Relaxed crystal structures

Mn2As2O7 (C2), relaxed in r2SCAN:
{"group": "C2", "cell": {"a": 6.759, "b": 8.746, "c": 4.812, "beta": 102.9}, "sites": [["Mn", "2b", 0, 0.31, 0.5], ["Mn", "2b", 0, 0.6947, 0.5], ["As", "4c", 0.229, 0.0079, 0.9048], ["O", "2a", 0, 0.0393, 0], ["O", "4c", 0.3944, 1.0014, 0.2222], ["O", "4c", 0.2411, 0.1659, 0.7094], ["O", "4c", 0.2241, 0.8469, 0.7158]]}

MnAsO4 (P21/c), relaxed in r2SCAN:
{"group": "P2_1/n", "cell": {"a": 6.708, "b": 8.954, "c": 4.804, "beta": 94.09}, "sites": [["Mn", "2a", 0, 0, 0], ["Mn", "2b", 0.5, 0, 0], ["As", "4e", 0.2826, 0.18, 0.4637], ["O", "4e", 0.2876, 0.121, 0.7989], ["O", "4e", 0.2733, 0.3699, 0.4162], ["O", "4e", 0.0641, 0.1219, 0.3079], ["O", "4e", 0.488, 0.1234, 0.3129]]}

FeAsO4 (P21/c), relaxed in r2SCAN:
{"group": "P2_1/n", "cell": {"a": 7.584, "b": 8.133, "c": 5.039, "beta": 104.49}, "sites": [["Fe", "4e", 0.1748, 0.4598, 0.7654], ["As", "4e", 0.0726, 0.2026, 0.2253], ["O", "4e", 0.0224, 0.3744, 0.3908], ["O", "4e", 0.131, 0.2647, 0.9407], ["O", "4e", 0.2495, 0.1025, 0.4262], ["O", "4e", 0.8897, 0.0788, 0.1543]]}

Cr4O3(AsO4)2 (P-1), relaxed in r2SCAN:
{"group": "P-1", "cell": {"a": 6.348, "b": 6.444, "c": 4.99, "alpha": 106.09, "beta": 97.54, "gamma": 108.09}, "sites": [["Cr", "2i", 0.7545, 0.0406, 0.112], ["Cr", "2i", 0.3704, 0.7575, 0.3386], ["As", "2i", 0.1859, 0.3917, 0.6614], ["O", "1a", 0, 0, 0], ["O", "2i", 0.4698, 0.0539, 0.2632], ["O", "2i", 0.2766, 0.4581, 0.3879], ["O", "2i", 0.2009, 0.6342, 0.9263], ["O", "2i", 0.3481, 0.2595, 0.7945], ["O", "2i", 0.9081, 0.2039, 0.5374]]}

Mn2As2O7 (C2/c), relaxed in r2SCAN:
{"group": "C2/c", "cell": {"a": 6.759, "b": 8.74, "c": 9.63, "beta": 102.85}, "sites": [["Mn", "8f", 1.0017, 0.3074, 1.0017], ["As", "8f", 0.2294, 0.0036, 0.2025], ["O", "4e", 0, 0.0334, 0.25], ["O", "8f", 0.3944, 0.9976, 0.3611], ["O", "8f", 0.2435, 0.1626, 0.1073], ["O", "8f", 0.2226, 0.8435, 0.1057]]}

Mn2As2O7 (P21/c), relaxed in r2SCAN:
{"group": "P2_1/c", "cell": {"a": 6.82, "b": 8.451, "c": 9.596, "beta": 102.79}, "sites": [["Mn", "4e", 0.1535, 0.1204, 0.4708], ["Mn", "4e", 0.3081, 0.388, 0.6889], ["As", "4e", 0.3437, 0.7488, 0.5394], ["As", "4e", 0.1789, 0.0191, 0.8221], ["O", "4e", 0.626, 0.124, 0.1094], ["O", "4e", 0.4423, 0.1455, 0.412], ["O", "4e", 0.1618, 0.3714, 0.4652], ["O", "4e", 0.2596, 0.3753, 0.1977], ["O", "4e", 0.6896, 0.3738, 0.334], ["O", "4e", 0.0234, 0.0912, 0.2472], ["O", "4e", 0.8524, 0.3702, 0.0172]]}

CuCoO2 (C2/m), relaxed in r2SCAN:
{"group": "C2/m", "cell": {"a": 5.513, "b": 2.834, "c": 5.824, "beta": 120.69}, "sites": [["Cu", "2a", 0, 0, 0], ["Co", "2d", 0, 0.5, 0.5], ["O", "4i", 0.312, 0, 0.7309]]}
